Relaxed crystal structures

La15MoO16Se4S8 (Pmm2), relaxed in r2SCAN:
{"group": "Pmm2", "cell": {"a": 8.545, "b": 8.172, "c": 12.921}, "sites": [["Mo", "1a", 0, 0, 0.0904], ["La", "1b", 0, 0.5, 0.9967], ["La", "2g", 0, 0.2523, 0.5011], ["La", "1c", 0.5, 0, 0.0086], ["La", "1d", 0.5, 0.5, 0.0033], ["La", "2h", 0.5, 0.2491, 0.5161], ["La", "2e", 0.2345, 0, 0.6905], ["La", "2f", 0.2362, 0.5, 0.6893], ["La", "4i", 0.2467, 0.2577, 0.1863], ["O", "1a", 0, 0, 0.5848], ["O", "1b", 0, 0.5, 0.586], ["O", "2g", 0, 0.2525, 0.0932], ["O", "1c", 0.5, 0, 0.6158], ["O", "1d", 0.5, 0.5, 0.614], ["O", "2h", 0.5, 0.2514, 0.1093], ["O", "2e", 0.2452, 0, 0.0914], ["O", "2f", 0.2484, 0.5, 0.0837], ["O", "4i", 0.2444, 0.2496, 0.5871], ["Se", "1a", 0, 0, 0.2932], ["Se", "1b", 0, 0.5, 0.3108], ["Se", "2g", 0, 0.253, 0.81], ["S", "2e", 0.3745, 0, 0.3508], ["S", "2f", 0.3738, 0.5, 0.3523], ["S", "4i", 0.3733, 0.2499, 0.8498]]}

La15MoO16Se4S8 (Pmm2), relaxed in r2SCANh:
{"group": "Pmm2", "cell": {"a": 8.556, "b": 8.157, "c": 12.907}, "sites": [["Mo", "1a", 0, 0, 0.0882], ["La", "1b", 0, 0.5, 0.9965], ["La", "2g", 0, 0.2523, 0.5012], ["La", "1c", 0.5, 0, 0.01], ["La", "1d", 0.5, 0.5, 0.0043], ["La", "2h", 0.5, 0.249, 0.517], ["La", "2e", 0.2339, 0, 0.6904], ["La", "2f", 0.2356, 0.5, 0.6892], ["La", "4i", 0.2459, 0.2578, 0.1863], ["O", "1a", 0, 0, 0.5845], ["O", "1b", 0, 0.5, 0.5855], ["O", "2g", 0, 0.2527, 0.0928], ["O", "1c", 0.5, 0, 0.6164], ["O", "1d", 0.5, 0.5, 0.6146], ["O", "2h", 0.5, 0.2516, 0.1102], ["O", "2e", 0.2452, 0, 0.0918], ["O", "2f", 0.2482, 0.5, 0.0836], ["O", "4i", 0.2444, 0.2495, 0.5871], ["Se", "1a", 0, 0, 0.2919], ["Se", "1b", 0, 0.5, 0.3095], ["Se", "2g", 0, 0.2539, 0.8078], ["S", "2e", 0.3758, 0, 0.3512], ["S", "2f", 0.3755, 0.5, 0.3528], ["S", "4i", 0.3752, 0.2495, 0.8506]]}

La15TcO16Se4S8 (Pmm2), relaxed in r2SCAN:
{"group": "Pmm2", "cell": {"a": 8.5, "b": 8.12, "c": 12.991}, "sites": [["Tc", "1a", 0, 0, 0.0593], ["La", "1b", 0, 0.5, 0.9951], ["La", "2g", 0, 0.2493, 0.5016], ["La", "1c", 0.5, 0, 0.0065], ["La", "1d", 0.5, 0.5, 0.0072], ["La", "2h", 0.5, 0.2488, 0.515], ["La", "2e", 0.2358, 0, 0.692], ["La", "2f", 0.2363, 0.5, 0.6891], ["La", "4i", 0.2424, 0.2534, 0.1875], ["O", "1a", 0, 0, 0.5903], ["O", "1b", 0, 0.5, 0.5868], ["O", "2g", 0, 0.2444, 0.0886], ["O", "1c", 0.5, 0, 0.6156], ["O", "1d", 0.5, 0.5, 0.6129], ["O", "2h", 0.5, 0.247, 0.1111], ["O", "2e", 0.2376, 0, 0.0852], ["O", "2f", 0.2456, 0.5, 0.0858], ["O", "4i", 0.2454, 0.2489, 0.5881], ["Se", "1a", 0, 0, 0.3086], ["Se", "1b", 0, 0.5, 0.309], ["Se", "2g", 0, 0.2529, 0.8121], ["S", "2e", 0.3731, 0, 0.3492], ["S", "2f", 0.3729, 0.5, 0.3505], ["S", "4i", 0.3723, 0.2519, 0.8516]]}

La15MoO16Se3S8Cl (Pm), relaxed in r2SCAN:
{"group": "Pm", "cell": {"a": 8.139, "b": 8.515, "c": 13.047, "beta": 89.95}, "sites": [["Mo", "1a", 0, 0, 0.0651], ["La", "1a", 0.5071, 0, 0.9994], ["La", "1a", 0.2488, 0, 0.5007], ["La", "1a", 0.7512, 0, 0.5005], ["La", "1b", -0.001, 0.5, 0.0109], ["La", "1b", 0.5023, 0.5, 0.0098], ["La", "1b", 0.2488, 0.5, 0.5133], ["La", "1b", 0.7514, 0.5, 0.5096], ["La", "2c", 0.9959, 0.2396, 0.6889], ["La", "2c", 0.5035, 0.2396, 0.6854], ["La", "2c", 0.2531, 0.2405, 0.1853], ["La", "2c", 0.7486, 0.2418, 0.1883], ["O", "1a", 0.0009, 0, 0.5933], ["O", "1a", 0.499, 0, 0.5874], ["O", "1a", 0.2564, 0, 0.0865], ["O", "1a", 0.7452, 0, 0.094], ["O", "1b", -0.0017, 0.5, 0.6142], ["O", "1b", 0.5016, 0.5, 0.6109], ["O", "1b", 0.252, 0.5, 0.1101], ["O", "1b", 0.7495, 0.5, 0.1119], ["O", "2c", 0, 0.2489, 0.0907], ["O", "2c", 0.5022, 0.2468, 0.0858], ["O", "2c", 0.2484, 0.2453, 0.59], ["O", "2c", 0.7516, 0.2468, 0.5858], ["Se", "1a", 0.0007, 0, 0.3135], ["Se", "1a", 0.4996, 0, 0.3128], ["Cl", "1a", 0.2642, 0, 0.8013], ["Se", "1a", 0.7417, 0, 0.8062], ["S", "2c", 0.0022, 0.3731, 0.352], ["S", "2c", 0.4987, 0.3731, 0.352], ["S", "2c", 0.2519, 0.3759, 0.8496], ["S", "2c", 0.7475, 0.373, 0.8491]]}

La15ReO16Se4S8 (Pmm2), relaxed in r2SCAN:
{"group": "Pmm2", "cell": {"a": 8.506, "b": 8.129, "c": 13}, "sites": [["Re", "1a", 0, 0, 0.0682], ["La", "1b", 0, 0.5, 0.9945], ["La", "2g", 0, 0.2492, 0.5018], ["La", "1c", 0.5, 0, 0.0069], ["La", "1d", 0.5, 0.5, 0.0067], ["La", "2h", 0.5, 0.2485, 0.5156], ["La", "2e", 0.2353, 0, 0.6923], ["La", "2f", 0.2359, 0.5, 0.6888], ["La", "4i", 0.2434, 0.2548, 0.1879], ["O", "1a", 0, 0, 0.5902], ["O", "1b", 0, 0.5, 0.5857], ["O", "2g", 0, 0.2459, 0.0887], ["O", "1c", 0.5, 0, 0.616], ["O", "1d", 0.5, 0.5, 0.6129], ["O", "2h", 0.5, 0.2475, 0.1114], ["O", "2e", 0.2382, 0, 0.0861], ["O", "2f", 0.246, 0.5, 0.0858], ["O", "4i", 0.2454, 0.2486, 0.588], ["Se", "1a", 0, 0, 0.3078], ["Se", "1b", 0, 0.5, 0.3088], ["Se", "2g", 0, 0.2554, 0.8099], ["S", "2e", 0.3734, 0, 0.3493], ["S", "2f", 0.3732, 0.5, 0.351], ["S", "4i", 0.3725, 0.2518, 0.8519]]}

La15RuO16Se4S8 (Pmm2), relaxed in r2SCAN:
{"group": "Pmm2", "cell": {"a": 8.528, "b": 8.107, "c": 12.989}, "sites": [["Ru", "1a", 0, 0, 0.0766], ["La", "1b", 0, 0.5, 0.9946], ["La", "2g", 0, 0.2497, 0.5013], ["La", "1c", 0.5, 0, 0.0066], ["La", "1d", 0.5, 0.5, 0.0063], ["La", "2h", 0.5, 0.2489, 0.516], ["La", "2e", 0.2351, 0, 0.6921], ["La", "2f", 0.2356, 0.5, 0.6891], ["La", "4i", 0.2454, 0.2527, 0.1877], ["O", "1a", 0, 0, 0.5898], ["O", "1b", 0, 0.5, 0.5859], ["O", "2g", 0, 0.239, 0.0895], ["O", "1c", 0.5, 0, 0.6165], ["O", "1d", 0.5, 0.5, 0.6135], ["O", "2h", 0.5, 0.2504, 0.1114], ["O", "2e", 0.245, 0, 0.0882], ["O", "2f", 0.2436, 0.5, 0.0845], ["O", "4i", 0.2449, 0.2487, 0.5877], ["Se", "1a", 0, 0, 0.3059], ["Se", "1b", 0, 0.5, 0.3079], ["Se", "2g", 0, 0.2553, 0.8109], ["S", "2e", 0.3738, 0, 0.3506], ["S", "2f", 0.3736, 0.5, 0.351], ["S", "4i", 0.373, 0.252, 0.8512]]}

La15TcO16Se4S8 (Pm), relaxed in r2SCAN:
{"group": "Pm", "cell": {"a": 8.501, "b": 8.125, "c": 12.993, "beta": 89.82}, "sites": [["Tc", "1a", 0.2471, 0, 0.6251], ["La", "1a", 0.7639, 0, 0.6921], ["La", "1b", 0.2363, 0.5, 0.6931], ["La", "1b", 0.7592, 0.5, 0.6914], ["La", "2c", 0.2407, 0.2493, 0.1855], ["La", "2c", 0.7612, 0.2485, 0.1826], ["La", "1a", 0.0061, 0, 0.9948], ["La", "1b", 0.0027, 0.5, 0.9982], ["La", "2c", 0.996, 0.2529, 0.499], ["La", "1a", 0.4988, 0, 0.0061], ["La", "1b", 0.4987, 0.5, 0.0078], ["La", "2c", 0.503, 0.2536, 0.5099], ["O", "1a", 0.0126, 0, 0.5913], ["O", "1b", 0.0014, 0.5, 0.5892], ["O", "2c", 0.0027, 0.2485, 0.088], ["O", "1a", 0.4864, 0, 0.6109], ["O", "1b", 0.4969, 0.5, 0.6117], ["O", "2c", 0.5009, 0.2489, 0.1104], ["O", "1a", 0.2476, 0, 0.0868], ["O", "1a", 0.7561, 0, 0.0819], ["O", "1b", 0.2476, 0.5, 0.0885], ["O", "1b", 0.7553, 0.5, 0.0848], ["O", "2c", 0.2453, 0.2437, 0.5875], ["O", "2c", 0.7537, 0.2446, 0.5865], ["Se", "1a", -0.002, 0, 0.3135], ["Se", "1b", -0.001, 0.5, 0.3124], ["Se", "2c", 0.9835, 0.2562, 0.8114], ["S", "1a", 0.3717, 0, 0.3527], ["S", "1a", 0.6263, 0, 0.3511], ["S", "1b", 0.3731, 0.5, 0.3517], ["S", "1b", 0.6285, 0.5, 0.3501], ["S", "2c", 0.3611, 0.2498, 0.8506], ["S", "2c", 0.6154, 0.2524, 0.8468]]}

La15TcO15Se4S8F (Pm), relaxed in r2SCAN:
{"group": "Pm", "cell": {"a": 8.1, "b": 8.543, "c": 12.946, "beta": 89.74}, "sites": [["Tc", "1a", 0.9835, 0, -0.0099], ["La", "1a", 0.5116, 0, 0.9966], ["La", "1a", 0.2493, 0, 0.5008], ["La", "1a", 0.7495, 0, 0.5015], ["La", "1b", 0.0025, 0.5, 0.0089], ["La", "1b", 0.502, 0.5, 0.0108], ["La", "1b", 0.2494, 0.5, 0.5132], ["La", "1b", 0.7501, 0.5, 0.5127], ["La", "2c", -0.0012, 0.2384, 0.6906], ["La", "2c", 0.4986, 0.2397, 0.6888], ["La", "2c", 0.2478, 0.246, 0.1884], ["La", "2c", 0.7567, 0.2368, 0.1831], ["O", "1a", -0.0006, 0, 0.5917], ["O", "1a", 0.4976, 0, 0.5926], ["F", "1a", 0.2514, 0, 0.0922], ["O", "1a", 0.7565, 0, 0.0849], ["O", "1b", -0.0007, 0.5, 0.6145], ["O", "1b", 0.4991, 0.5, 0.6138], ["O", "1b", 0.2534, 0.5, 0.1153], ["O", "1b", 0.7511, 0.5, 0.1105], ["O", "2c", 0.0076, 0.2474, 0.0876], ["O", "2c", 0.4984, 0.2419, 0.0846], ["O", "2c", 0.2492, 0.2451, 0.5889], ["O", "2c", 0.7488, 0.2456, 0.5882], ["Se", "1a", 0.0019, 0, 0.3122], ["Se", "1a", 0.5, 0, 0.3095], ["Se", "1a", 0.2273, 0, 0.8285], ["Se", "1a", 0.7484, 0, 0.8128], ["S", "2c", 0.0003, 0.3736, 0.3515], ["S", "2c", 0.5015, 0.3736, 0.3505], ["S", "2c", 0.2527, 0.3737, 0.8507], ["S", "2c", 0.748, 0.374, 0.8508]]}
